Relaxed point defects in CdBeTe2 (Pna21)

Each is one defect in a periodic cell, named by the atoms that it adds and removes. Nearby atoms may have rearranged, and its site needn't be the most stable one. Unless it was free, the lattice is the bulk crystal's, which may come from another functional.

Co in place of one Be atom (Be11Cd12CoTe24, charge +1, atomic moments summing to 1.9 μB), loosely relaxed in r2SCAN+rVV10:
48
Lattice="-7.3258 0 7.0442 0 -8.611 7.0442 7.3258 8.611 7.0442" pbc="T T T"
Cd -0.649 -1.066 3.481
Te 0.743 1.248 4.249
Te 0.413 -3.44 4.541
Te -3.23 -0.873 4.608
Be -3.179 -1.088 7.022
Cd 0.658 1.148 7.049
Cd 4.304 3.262 7.037
Co 0.53 -3.212 7.095
Te -4.403 -3.061 7.746
Te 6.583 7.311 7.738
Te -0.81 -1.156 7.791
Te 2.887 5.582 7.756
Te -4.085 0.889 8.146
Te -0.442 -5.294 8.194
Te 3.225 0.91 8.153
Te -0.46 3.466 8.155
Cd -4.299 -3.212 10.541
Be 6.775 3.188 10.541
Be -4.208 -7.526 10.579
Be -0.546 -5.408 10.633
Cd 3.036 -3.23 10.629
Cd -0.655 -1.061 10.604
Be -4.217 1.095 10.596
Be 3.103 1.082 10.601
Be -0.557 3.22 10.598
Cd 3.013 5.37 10.551
Te -2.924 -5.569 11.273
Te 0.745 1.273 11.281
Te -2.905 3.026 11.281
Te 4.427 3.031 11.262
Te 0.427 -3.423 11.663
Te -3.253 -0.856 11.676
Te 4.102 -0.852 11.68
Te 0.44 5.182 11.654
Cd -6.668 -7.6 14.043
Cd 4.305 3.211 14.048
Cd -3.018 -5.377 14.068
Be 0.538 -3.193 14.107
Be 4.216 -1.081 14.113
Be -3.119 -1.014 14.108
Cd 0.656 1.08 14.08
Be 0.561 5.37 14.091
Te -0.768 -1.253 14.791
Te -4.353 -3.016 14.862
Te 3.245 0.874 15.183
Te -0.439 3.418 15.162
Cd -0.656 -1.088 17.601
Te 0.752 1.244 18.302

Co in place of one Be atom (Be11Cd12CoTe24, charge +3, atomic moments summing to 3.3 μB), relaxed in r2SCAN+rVV10:
48
Lattice="-7.3258 0 7.0442 0 -8.611 7.0442 7.3258 8.611 7.0442" pbc="T T T"
Cd -0.641 -1.054 3.485
Te 0.746 1.254 4.247
Te 0.417 -3.425 4.583
Te -3.231 -0.878 4.617
Be -3.21 -1.084 7.025
Cd 0.65 1.123 7.039
Cd 4.3 3.247 7.039
Co 0.523 -3.224 7.09
Te 6.56 7.313 7.749
Te -4.426 -3.06 7.759
Te -0.837 -1.191 7.785
Te 2.885 5.576 7.761
Te -4.087 0.895 8.148
Te 3.223 0.907 8.149
Te -0.442 -5.274 8.194
Te -0.463 3.448 8.15
Cd -4.259 -3.208 10.537
Be 6.8 3.19 10.547
Cd 3.024 5.377 10.549
Be -4.177 -7.516 10.576
Be -0.531 -5.39 10.632
Cd 3.045 -3.227 10.622
Cd -0.651 -1.058 10.597
Be -4.207 1.091 10.585
Be 3.123 1.096 10.574
Be -0.545 3.244 10.577
Te -2.92 -5.557 11.288
Te 0.749 1.277 11.287
Te -2.904 3.029 11.289
Te 4.439 3.043 11.274
Te 0.426 -3.41 11.659
Te -3.255 -0.856 11.682
Te 4.098 -0.85 11.678
Te 0.432 5.188 11.663
Cd -6.667 -7.612 14.039
Cd -3.028 -5.377 14.072
Be 0.532 -3.224 14.094
Be 4.189 -1.09 14.101
Be -3.121 -1.023 14.096
Cd 0.66 1.067 14.08
Cd 4.289 3.222 14.052
Be 0.543 5.353 14.092
Te -4.377 -3.015 14.844
Te -0.77 -1.258 14.792
Te 3.25 0.885 15.19
Te -0.436 3.412 15.179
Cd -0.647 -1.079 17.587
Te 0.769 1.238 18.306

Co in place of one Be atom (Be11Cd12CoTe24, charge -1, atomic moments summing to 1.9 μB), loosely relaxed in r2SCAN+rVV10:
48
Lattice="-7.3258 0 7.0442 0 -8.611 7.0442 7.3258 8.611 7.0442" pbc="T T T"
Cd -0.653 -1.045 3.455
Te 0.745 1.25 4.289
Te 0.426 -3.434 4.39
Te -3.22 -0.849 4.628
Co 0.554 -3.253 6.933
Cd 4.275 3.224 7.03
Be -3.115 -1.041 7.085
Cd 0.586 1.038 7.094
Te -4.41 -3.041 7.706
Te 6.582 7.351 7.698
Te -0.805 -1.256 7.787
Te 2.918 5.581 7.766
Te 3.216 0.877 8.149
Te -0.451 -5.219 8.248
Te -4.113 0.902 8.154
Te -0.421 3.441 8.157
Cd -4.282 -3.244 10.504
Be 6.76 3.199 10.496
Be -4.228 -7.521 10.603
Cd 3.027 -3.233 10.569
Cd -0.698 -1.082 10.555
Be -4.231 1.069 10.607
Be 3.1 1.09 10.593
Be -0.553 3.21 10.589
Cd 3.04 5.389 10.571
Be -0.573 -5.432 10.656
Te -2.926 -5.584 11.322
Te 0.738 1.251 11.274
Te -2.907 3.012 11.279
Te 4.424 3.029 11.272
Te 0.439 5.188 11.64
Te 0.433 -3.425 11.682
Te -3.263 -0.884 11.701
Te 4.087 -0.854 11.684
Cd -6.702 -7.478 14.112
Cd -3.031 -5.318 14.134
Be 0.562 -3.207 14.119
Be -3.089 -1.079 14.147
Be 4.218 -1.063 14.118
Cd 0.673 1.071 14.069
Cd 4.381 3.237 14.094
Be 0.559 5.397 14.088
Te -0.723 -1.251 14.806
Te -4.372 -3.001 14.854
Te -0.453 3.417 15.119
Te 3.242 0.893 15.195
Cd -0.657 -1.061 17.613
Te 0.733 1.273 18.329

Co in place of one Be atom (Be11Cd12CoTe24, charge -3), relaxed in r2SCAN+rVV10:
48
Lattice="-7.3258 0 7.0442 0 -8.611 7.0442 7.3258 8.611 7.0442" pbc="T T T"
Cd -0.621 -1.207 3.49
Te 0.703 1.151 4.365
Te 0.441 -3.538 4.546
Te -3.226 -0.878 4.643
Cd -2.047 -4.324 6.662
Co 0.271 -3.328 6.959
Cd 4.253 3.232 7.036
Be -3.151 -1.028 7.136
Cd 0.496 1.021 7.168
Te -4.422 -3.051 7.712
Te 6.521 7.247 7.695
Te -0.831 -1.328 7.773
Te 2.873 5.589 7.778
Te -4.14 0.901 8.147
Te 3.169 0.879 8.146
Te -0.509 3.471 8.186
Te -0.009 -5.318 8.456
Cd 2.879 -3.281 10.408
Be -4.223 -7.588 10.51
Cd -4.357 -3.3 10.496
Cd -0.74 -1.116 10.532
Be 6.746 3.189 10.471
Be -4.292 1.058 10.598
Be 3.06 1.053 10.598
Be -0.599 3.197 10.606
Cd 3.07 5.342 10.586
Be -0.596 -5.515 10.721
Te -2.955 -5.634 11.316
Te 0.698 1.231 11.296
Te -2.975 3.025 11.271
Te 4.422 2.963 11.267
Te 0.434 5.165 11.629
Te 0.371 -3.456 11.743
Te -3.31 -0.897 11.672
Te 3.998 -0.929 11.662
Cd -6.795 -7.586 14.087
Cd -3.158 -5.274 14.12
Be -3.181 -1.089 14.112
Be 4.148 -1.031 14.13
Cd 0.83 1.034 14.124
Be 0.557 5.348 14.077
Be 0.51 -3.192 14.163
Te -4.6 -2.959 14.692
Te -0.78 -1.228 14.802
Te 3.427 1.057 15.123
Te -0.455 3.366 15.097
Cd -0.722 -1.084 17.623
Te 0.72 1.232 18.295

Co in place of one Be atom (Be11Cd12CoTe24, charge -2, atomic moments summing to 1.2 μB), loosely relaxed in r2SCAN+rVV10:
48
Lattice="-7.3258 0 7.0442 0 -8.611 7.0442 7.3258 8.611 7.0442" pbc="T T T"
Cd -0.692 -1.102 3.464
Te 0.416 -3.476 4.413
Te 0.718 1.158 4.389
Te -3.265 -0.868 4.635
Cd -2.107 -4.392 6.642
Co 0.305 -3.397 6.925
Cd 4.258 3.238 7.036
Be -3.177 -1.028 7.119
Cd 0.542 1 7.182
Te -4.419 -3.057 7.702
Te 6.537 7.266 7.698
Te -0.857 -1.306 7.779
Te 2.884 5.585 7.78
Te 3.194 0.88 8.143
Te -4.153 0.901 8.161
Te -0.498 3.433 8.17
Te -0.165 -5.37 8.495
Be 6.717 3.186 10.44
Be -4.235 -7.565 10.503
Cd -4.317 -3.273 10.485
Cd 2.92 -3.26 10.468
Cd -0.721 -1.132 10.542
Be 3.053 1.036 10.595
Be -4.278 1.058 10.613
Be -0.601 3.182 10.602
Cd 3.045 5.343 10.577
Be -0.598 -5.509 10.807
Te 4.402 2.964 11.236
Te -2.971 -5.615 11.346
Te 0.694 1.214 11.288
Te -2.97 3.024 11.276
Te 0.423 5.16 11.623
Te 0.391 -3.453 11.749
Te -3.279 -0.892 11.676
Te 4.024 -0.914 11.68
Cd -6.763 -7.58 14.065
Cd -3.139 -5.29 14.145
Be -3.142 -1.087 14.12
Be 4.15 -1.021 14.148
Cd 0.828 1.022 14.112
Be 0.559 5.345 14.068
Be 0.522 -3.208 14.172
Te -4.534 -2.966 14.75
Te -0.761 -1.243 14.809
Te 3.414 1.067 15.12
Te -0.449 3.359 15.071
Cd -0.711 -1.084 17.621
Te 0.712 1.252 18.286

Co in place of one Be atom (Be11Cd12CoTe24, atomic moments summing to 2.6 μB), loosely relaxed in r2SCAN+rVV10:
48
Lattice="-7.3258 0 7.0442 0 -8.611 7.0442 7.3258 8.611 7.0442" pbc="T T T"
Cd -0.659 -1.071 3.491
Te 0.744 1.249 4.254
Te 0.43 -3.445 4.508
Te -3.238 -0.864 4.619
Cd 4.296 3.239 7.031
Co 0.555 -3.199 7.084
Be -3.171 -1.051 7.061
Cd 0.649 1.105 7.055
Te -4.424 -3.042 7.742
Te 6.571 7.331 7.733
Te -0.839 -1.165 7.79
Te 2.91 5.578 7.754
Te -4.125 0.9 8.148
Te 3.235 0.881 8.146
Te -0.478 -5.269 8.203
Te -0.426 3.452 8.153
Cd -4.29 -3.232 10.538
Be 6.759 3.191 10.54
Be -4.227 -7.53 10.587
Be -0.571 -5.424 10.636
Cd 3.029 -3.235 10.593
Cd -0.667 -1.07 10.592
Be -4.227 1.085 10.599
Be 3.101 1.084 10.593
Be -0.553 3.216 10.591
Cd 3.015 5.381 10.556
Te -2.924 -5.587 11.286
Te 0.743 1.263 11.278
Te -2.903 3.02 11.276
Te 4.414 3.031 11.262
Te 0.431 -3.431 11.66
Te -3.246 -0.864 11.679
Te 4.092 -0.857 11.677
Te 0.434 5.184 11.654
Cd -6.691 -7.551 14.064
Cd -2.993 -5.385 14.086
Be 0.562 -3.201 14.104
Be 4.214 -1.073 14.115
Be -3.066 -1.043 14.116
Cd 0.67 1.092 14.075
Cd 4.304 3.238 14.063
Be 0.551 5.391 14.1
Te -4.305 -3.018 14.839
Te -0.717 -1.245 14.788
Te 3.241 0.885 15.184
Te -0.446 3.423 15.156
Cd -0.658 -1.083 17.597
Te 0.736 1.252 18.307

Co in place of one Be atom (Be11Cd12CoTe24, charge +2, atomic moments summing to 1.2 μB), relaxed in r2SCAN+rVV10:
48
Lattice="-7.3258 0 7.0442 0 -8.611 7.0442 7.3258 8.611 7.0442" pbc="T T T"
Cd -0.658 -1.055 3.471
Te 0.743 1.261 4.242
Te 0.418 -3.429 4.551
Te -3.231 -0.871 4.606
Be -3.178 -1.1 7.007
Cd 0.665 1.123 7.038
Cd 4.294 3.267 7.042
Co 0.556 -3.202 7.078
Te 6.587 7.336 7.732
Te -4.42 -3.06 7.755
Te -0.814 -1.197 7.801
Te 2.897 5.59 7.764
Te -4.064 0.886 8.15
Te -0.432 -5.248 8.188
Te 3.221 0.898 8.155
Te -0.449 3.45 8.153
Cd -4.296 -3.211 10.542
Be 6.761 3.181 10.531
Be -4.212 -7.52 10.578
Be -0.55 -5.382 10.638
Cd 3.051 -3.235 10.645
Cd -0.648 -1.062 10.623
Be -4.218 1.098 10.594
Be 3.096 1.067 10.602
Be -0.558 3.213 10.597
Cd 3.011 5.367 10.555
Te -2.921 -5.561 11.278
Te 0.743 1.274 11.292
Te -2.898 3.02 11.292
Te 4.426 3.028 11.266
Te 0.439 -3.416 11.675
Te -3.25 -0.853 11.673
Te 4.105 -0.847 11.685
Te 0.439 5.183 11.651
Cd -6.643 -7.581 14.047
Cd 4.302 3.224 14.047
Cd -2.997 -5.375 14.069
Be 0.557 -3.192 14.112
Be 4.226 -1.067 14.113
Be -3.087 -0.991 14.09
Cd 0.662 1.09 14.089
Be 0.553 5.385 14.08
Te -0.758 -1.262 14.805
Te -4.361 -3.009 14.871
Te 3.251 0.884 15.187
Te -0.448 3.424 15.16
Cd -0.652 -1.081 17.613
Te 0.757 1.263 18.311

Li in place of one Be atom (Be23Cd24LiTe48, charge -1), relaxed in r2SCAN+rVV10:
96
Lattice="-7.3258 -8.611 -7.0442 -7.3258 8.611 -7.0442 14.6516 0 -7.0442" pbc="T T T"
Cd 3.015 -3.246 -17.599
Cd -0.65 -1.064 -17.617
Be -4.217 1.086 -17.583
Be 3.117 1.078 -17.587
Te 0.774 1.246 -16.85
Te 0.42 -3.424 -16.508
Te -3.241 -0.884 -16.521
Te 4.081 -0.876 -16.51
Cd 4.342 -5.363 -14.076
Be 0.54 -3.219 -14.057
Be -10.464 -1.072 -14.062
Be -3.134 -1.099 -14.072
Cd -6.669 1.056 -14.089
Cd 0.587 1.075 -14.064
Cd -3.051 3.237 -14.06
Cd 4.318 3.24 -14.079
Be 0.53 5.395 -14.084
Be 4.151 -1.017 -14.042
Te -4.449 -3.043 -13.386
Te 2.879 -3.024 -13.373
Te -8.116 -1.263 -13.394
Te -0.795 -1.281 -13.367
Te 2.876 5.573 -13.375
Te 6.536 7.338 -13.373
Te 6.437 -1.157 -13.337
Te 3.217 -7.722 -12.986
Te -0.433 -5.182 -12.981
Te -11.427 0.898 -12.999
Te -4.094 0.86 -12.98
Te 3.155 0.927 -12.983
Te -7.715 3.414 -12.976
Te -0.465 3.446 -12.99
Te 6.899 3.435 -12.977
Te 6.853 -5.291 -12.893
Be -7.871 -5.393 -10.626
Cd -4.336 -3.246 -10.577
Cd 3.009 -3.242 -10.575
Cd 10.351 -3.248 -10.564
Cd -7.983 -1.087 -10.584
Cd -0.669 -1.072 -10.563
Cd 6.647 -1.066 -10.574
Cd -4.336 5.367 -10.558
Cd 3.009 5.367 -10.577
Cd -0.672 7.55 -10.574
Be 6.745 -5.453 -10.501
Be -0.553 -5.392 -10.531
Be -4.209 1.067 -10.528
Be 3.108 1.09 -10.538
Be 10.441 1.094 -10.537
Be -7.86 3.198 -10.53
Be -0.555 3.223 -10.544
Be 6.787 3.215 -10.532
Te 0.76 1.271 -9.86
Te -2.906 3.033 -9.855
Te 0.762 -7.345 -9.846
Te -2.893 -5.57 -9.836
Te 4.399 -5.579 -9.801
Te -6.555 1.247 -9.834
Te 8.09 1.26 -9.842
Te -10.211 3.019 -9.838
Te 4.433 3.034 -9.847
Te -6.918 -3.457 -9.61
Te 0.428 -3.427 -9.462
Te 7.742 -3.438 -9.481
Te -3.237 -0.896 -9.453
Te 4.065 -0.88 -9.457
Te 11.41 -0.872 -9.457
Te -6.915 5.181 -9.46
Te 0.42 5.19 -9.484
Te -3.256 7.732 -9.47
Cd 0.695 1.078 -7.068
Cd -3.056 3.232 -7.054
Cd -6.705 -7.535 -7.033
Cd -2.974 -5.358 -7.025
Li -6.762 -3.206 -7.015
Be 0.545 -3.217 -7.01
Be -3.046 -1.079 -6.988
Be 4.193 -1.078 -7.015
Be 11.515 -1.077 -7.011
Cd -6.707 1.056 -7.025
Cd 7.963 1.068 -7.043
Cd 4.32 3.256 -7.049
Be -6.8 5.396 -7.01
Be 0.527 5.394 -7.032
Te -4.269 -3.016 -6.284
Te 2.885 -3.028 -6.316
Te 6.541 -1.266 -6.334
Te -0.707 -1.233 -6.318
Te -4.451 5.583 -6.323
Te -0.451 3.404 -6.019
Te -4.104 0.873 -5.943
Te 3.256 0.9 -5.937
Cd -0.655 -1.055 -3.511
Be 3.11 1.099 -3.487
Te 0.763 1.277 -2.803
Te -2.883 3.028 -2.803

Li in place of one Be atom (Be23Cd24LiTe48, atomic moments summing to 0.7 μB), relaxed in r2SCAN+rVV10:
96
Lattice="-7.3258 -8.611 -7.0442 -7.3258 8.611 -7.0442 14.6516 0 -7.0442" pbc="T T T"
Cd 3.012 -3.249 -17.594
Cd -0.653 -1.066 -17.61
Be -4.209 1.083 -17.578
Be 3.125 1.077 -17.582
Te 0.777 1.239 -16.843
Te 0.416 -3.426 -16.5
Te -3.245 -0.888 -16.515
Te 4.082 -0.882 -16.509
Cd 4.34 -5.368 -14.072
Be 0.529 -3.225 -14.054
Be -10.474 -1.075 -14.059
Be -3.144 -1.099 -14.07
Cd -6.671 1.054 -14.085
Cd 0.586 1.07 -14.059
Cd -3.051 3.236 -14.054
Cd 4.312 3.24 -14.07
Be 0.519 5.392 -14.076
Be 4.135 -1.03 -14.049
Te -4.451 -3.045 -13.378
Te 2.878 -3.034 -13.361
Te -8.119 -1.262 -13.385
Te -0.799 -1.281 -13.357
Te 2.869 5.571 -13.367
Te 6.531 7.335 -13.363
Te 6.432 -1.145 -13.32
Te 3.216 -7.723 -12.978
Te -0.437 -5.186 -12.976
Te -11.432 0.896 -12.989
Te -4.094 0.861 -12.973
Te 3.163 0.918 -12.975
Te -7.721 3.411 -12.971
Te -0.463 3.441 -12.982
Te 6.893 3.434 -12.97
Te 6.858 -5.295 -12.882
Be -7.86 -5.391 -10.621
Cd -4.336 -3.245 -10.573
Cd 3.01 -3.248 -10.566
Cd -7.977 -1.085 -10.579
Cd -0.671 -1.073 -10.556
Cd 6.651 -1.062 -10.558
Cd 3.008 5.363 -10.57
Cd -0.67 7.547 -10.566
Be 6.755 -5.454 -10.494
Be -0.547 -5.391 -10.53
Cd 10.35 -3.25 -10.543
Be -4.203 1.067 -10.525
Be 3.117 1.085 -10.533
Be 10.451 1.092 -10.53
Be -7.855 3.202 -10.526
Be -0.549 3.223 -10.538
Be 6.79 3.216 -10.527
Cd -4.333 5.365 -10.549
Te 0.76 1.265 -9.854
Te 0.763 -7.346 -9.84
Te -2.896 -5.568 -9.831
Te 4.402 -5.58 -9.794
Te -6.555 1.247 -9.826
Te 8.095 1.26 -9.832
Te -10.21 3.019 -9.827
Te -2.904 3.032 -9.848
Te 4.432 3.033 -9.838
Te -6.923 -3.454 -9.594
Te 0.424 -3.427 -9.459
Te 7.738 -3.439 -9.471
Te 4.063 -0.888 -9.454
Te 11.409 -0.874 -9.45
Te -6.916 5.18 -9.453
Te 0.418 5.188 -9.476
Te -3.256 7.728 -9.464
Te -3.244 -0.898 -9.448
Cd 0.683 1.072 -7.062
Cd -6.712 -7.545 -7.03
Cd -2.979 -5.374 -7.026
Li -6.78 -3.207 -7.007
Be 0.532 -3.223 -7.011
Be -3.069 -1.072 -6.991
Be 4.18 -1.077 -7.012
Be 11.505 -1.079 -7.006
Cd -6.709 1.063 -7.019
Cd 7.961 1.065 -7.034
Cd -3.054 3.233 -7.049
Cd 4.311 3.251 -7.043
Be -6.806 5.391 -7.005
Be 0.519 5.392 -7.028
Te -4.264 -3.025 -6.266
Te 2.879 -3.033 -6.306
Te 6.533 -1.267 -6.325
Te -0.72 -1.242 -6.307
Te -4.453 5.578 -6.315
Te -0.449 3.403 -6.01
Te -4.105 0.877 -5.934
Te 3.247 0.896 -5.931
Cd -0.654 -1.057 -3.501
Be 3.117 1.093 -3.484
Te 0.765 1.274 -2.795
Te -2.879 3.033 -2.794

Ag in place of one Cd atom (AgBe24Cd23Te48, charge -1), relaxed in r2SCAN+rVV10:
96
Lattice="-7.3258 -8.611 -7.0442 -7.3258 8.611 -7.0442 14.6516 0 -7.0442" pbc="T T T"
Cd -0.643 -1.058 -17.68
Cd 3.019 -3.255 -17.613
Be -4.192 1.086 -17.594
Be 3.135 1.078 -17.619
Te 0.779 1.268 -16.908
Te 0.424 -3.413 -16.522
Te -3.217 -0.881 -16.522
Te 4.092 -0.885 -16.516
Cd 4.388 -5.372 -14.077
Be 0.548 -3.215 -14.073
Be -3.12 -1.084 -14.072
Be 4.203 -1.086 -14.067
Cd -6.685 1.071 -14.091
Cd 0.654 1.067 -14.119
Cd -3.013 3.245 -14.098
Cd 4.319 3.249 -14.097
Be 0.544 5.393 -14.067
Be -10.462 -1.059 -14.044
Te -4.434 -3.037 -13.37
Te 2.896 -3.048 -13.385
Te -8.099 -1.268 -13.377
Te -0.772 -1.265 -13.376
Te 6.552 -1.258 -13.377
Te 2.886 5.576 -13.373
Te 6.569 7.383 -13.411
Te 3.256 -7.727 -12.998
Te -0.425 -5.183 -12.996
Te 6.947 -5.213 -13
Te -11.467 0.869 -12.997
Te -4.093 0.884 -12.999
Te 3.233 0.886 -12.997
Te -7.765 3.431 -13.004
Te -0.43 3.422 -12.996
Te 6.902 3.425 -12.994
Be 6.8 -5.379 -10.578
Cd -4.318 -3.252 -10.558
Cd 3.016 -3.25 -10.586
Cd 10.351 -3.24 -10.581
Cd -7.974 -1.068 -10.57
Cd -0.648 -1.058 -10.57
Cd 6.687 -1.064 -10.576
Be -7.861 3.23 -10.553
Cd -4.319 5.378 -10.557
Cd 3.023 5.378 -10.574
Cd -0.665 7.554 -10.568
Be -7.839 -5.415 -10.549
Be -0.54 -5.391 -10.542
Be -4.2 1.089 -10.547
Be 3.129 1.086 -10.547
Be 10.463 1.086 -10.541
Be -0.536 3.221 -10.545
Be 6.795 3.224 -10.545
Te 0.782 -7.342 -9.853
Te 4.449 -5.572 -9.855
Te -6.549 1.275 -9.858
Te 8.109 1.272 -9.852
Te -10.208 3.031 -9.855
Te -2.886 3.04 -9.852
Te 4.442 3.04 -9.855
Te -2.883 -5.578 -9.843
Te 0.781 1.271 -9.848
Te -6.902 -3.426 -9.465
Te 0.434 -3.42 -9.475
Te 7.763 -3.422 -9.471
Te -3.235 -0.88 -9.475
Te 4.095 -0.89 -9.482
Te 11.429 -0.885 -9.479
Te -6.905 5.196 -9.478
Te 0.435 5.193 -9.479
Te -3.244 7.741 -9.465
Ag -6.68 -7.539 -7.065
Cd -6.67 1.071 -7.052
Cd 4.319 3.246 -7.053
Cd -3.047 -5.415 -7.028
Be -6.796 -3.234 -6.998
Be 0.54 -3.216 -7.021
Be -3.118 -1.089 -7.021
Be 4.206 -1.082 -7.029
Be 11.564 -1.095 -7.018
Cd 0.646 1.059 -7.041
Cd 7.998 1.068 -7.047
Cd -3.02 3.258 -7.046
Be -6.814 5.42 -7.017
Be 0.544 5.397 -7.027
Te -4.433 -3.038 -6.339
Te 2.889 -3.034 -6.326
Te -0.775 -1.269 -6.323
Te 6.554 -1.264 -6.334
Te -4.452 5.58 -6.33
Te -4.084 0.885 -5.953
Te 3.239 0.885 -5.961
Te -0.428 3.429 -5.963
Cd -0.616 -1.009 -3.509
Be 3.094 1.097 -3.503
Te 0.791 1.293 -2.766
Te -2.871 3.031 -2.799

Ag in place of one Cd atom (AgBe24Cd23Te48, atomic moments summing to 0.7 μB), relaxed in r2SCAN+rVV10:
96
Lattice="-7.3258 -8.611 -7.0442 -7.3258 8.611 -7.0442 14.6516 0 -7.0442" pbc="T T T"
Cd -0.631 -1.066 -17.658
Cd 3.027 -3.258 -17.608
Be -4.17 1.081 -17.591
Be 3.142 1.073 -17.595
Te 0.788 1.263 -16.894
Te 0.437 -3.418 -16.514
Te -3.208 -0.886 -16.517
Te 4.099 -0.891 -16.512
Cd 4.402 -5.379 -14.081
Be 0.557 -3.229 -14.067
Be -10.486 -1.066 -14.055
Be -3.113 -1.083 -14.068
Be 4.203 -1.087 -14.061
Cd -6.663 1.067 -14.09
Cd 0.66 1.061 -14.1
Cd -2.987 3.249 -14.096
Cd 4.326 3.247 -14.09
Be 0.558 5.398 -14.06
Te 2.915 -3.058 -13.369
Te -4.437 -3.025 -13.363
Te -8.111 -1.252 -13.367
Te -0.76 -1.273 -13.366
Te 6.555 -1.258 -13.371
Te 2.915 5.586 -13.365
Te 6.61 7.378 -13.396
Te 3.27 -7.725 -12.992
Te -0.421 -5.188 -12.989
Te 6.981 -5.217 -12.986
Te -11.471 0.878 -12.981
Te -4.073 0.889 -12.994
Te 3.243 0.885 -12.988
Te -7.768 3.416 -13.001
Te -0.405 3.426 -12.988
Te 6.908 3.42 -12.988
Be 6.828 -5.376 -10.562
Cd -4.308 -3.252 -10.556
Cd 3.024 -3.251 -10.57
Cd 10.364 -3.241 -10.566
Cd -7.963 -1.066 -10.56
Cd -0.637 -1.059 -10.562
Cd 6.695 -1.061 -10.566
Cd -4.313 5.364 -10.555
Cd 3.032 5.371 -10.567
Cd -0.651 7.556 -10.559
Be -7.82 -5.412 -10.543
Be -0.523 -5.392 -10.539
Be -4.182 1.085 -10.542
Be 3.142 1.084 -10.538
Be 10.481 1.08 -10.537
Be -7.847 3.218 -10.549
Be -0.518 3.222 -10.539
Be 6.81 3.22 -10.538
Te 4.467 -5.573 -9.855
Te -6.532 1.27 -9.852
Te 0.799 -7.343 -9.85
Te -2.877 -5.582 -9.841
Te 0.792 1.269 -9.843
Te 8.124 1.267 -9.844
Te -10.197 3.029 -9.847
Te -2.87 3.037 -9.847
Te 4.455 3.036 -9.844
Te -6.891 -3.424 -9.459
Te 0.439 -3.423 -9.47
Te 7.778 -3.415 -9.459
Te -3.225 -0.887 -9.472
Te 4.101 -0.892 -9.472
Te 11.446 -0.887 -9.472
Te -6.899 5.189 -9.475
Te 0.442 5.195 -9.472
Te -3.24 7.732 -9.465
Ag -6.677 -7.538 -7.049
Cd -3.052 -5.395 -7.035
Be -6.796 -3.226 -7
Be 0.536 -3.224 -7.022
Be -3.111 -1.083 -7.019
Be 4.205 -1.084 -7.024
Be 11.579 -1.076 -7.023
Cd -6.656 1.067 -7.046
Cd 0.657 1.056 -7.04
Cd 8.002 1.065 -7.041
Cd -3 3.25 -7.044
Cd 4.316 3.253 -7.043
Be -6.802 5.4 -7.018
Be 0.533 5.396 -7.023
Te -4.429 -3.034 -6.322
Te 2.894 -3.045 -6.319
Te -0.764 -1.274 -6.319
Te 6.562 -1.266 -6.321
Te -4.44 5.569 -6.323
Te 3.248 0.883 -5.951
Te -0.411 3.425 -5.952
Te -4.07 0.884 -5.946
Cd -0.599 -1.02 -3.51
Be 3.111 1.086 -3.502
Te -2.857 3.03 -2.8
Te 0.798 1.286 -2.749

Sb in place of one Te atom (Be12Cd12SbTe23, charge +3, atomic moments summing to 1.2 μB), relaxed in r2SCAN+rVV10:
48
Lattice="-7.3258 0 7.0442 0 -8.611 7.0442 7.3258 8.611 7.0442" pbc="T T T"
Cd -0.736 -1.197 3.501
Te 0.794 1.095 4.27
Te 0.464 -3.468 4.594
Te -3.277 -0.885 4.627
Be 0.621 -3.088 6.972
Be -3.131 -1.052 7.049
Cd 0.728 1.144 7.085
Cd 4.341 3.219 7.075
Te -0.745 -1.198 7.613
Te -4.441 -2.977 7.784
Te 2.963 5.573 7.771
Te 6.566 7.391 7.753
Te -4.047 0.907 8.147
Te -0.381 -5.012 8.248
Te 3.27 0.884 8.175
Te -0.45 3.446 8.166
Cd -0.659 -0.985 10.406
Cd 3.138 -3.236 10.467
Be -4.331 -7.62 10.586
Cd -4.291 -3.232 10.555
Be -4.188 1.039 10.563
Be 3.11 1.089 10.604
Be -0.576 3.201 10.609
Be 6.75 3.195 10.583
Cd 3.019 5.307 10.604
Be -0.754 -5.872 10.679
Sb 0.303 -3.706 10.786
Te -3.016 -5.667 11.304
Te 0.739 1.248 11.298
Te -2.935 3.007 11.319
Te 4.435 3.009 11.346
Te -3.158 -0.894 11.668
Te 4.012 -0.894 11.698
Te 0.419 5.176 11.68
Cd -6.605 -7.543 14.13
Cd -3.02 -5.343 14.091
Be -3.063 -1.03 14.105
Be 4.211 -1.034 14.134
Cd 0.698 1.177 14.106
Cd 4.228 3.306 14.137
Be 0.539 5.441 14.121
Be 0.615 -3.108 14.739
Te -4.371 -2.979 14.723
Te -0.712 -1.183 14.791
Te 3.258 0.906 15.208
Te -0.434 3.477 15.213
Cd -0.711 -1.095 17.647
Te 0.679 1.262 18.37
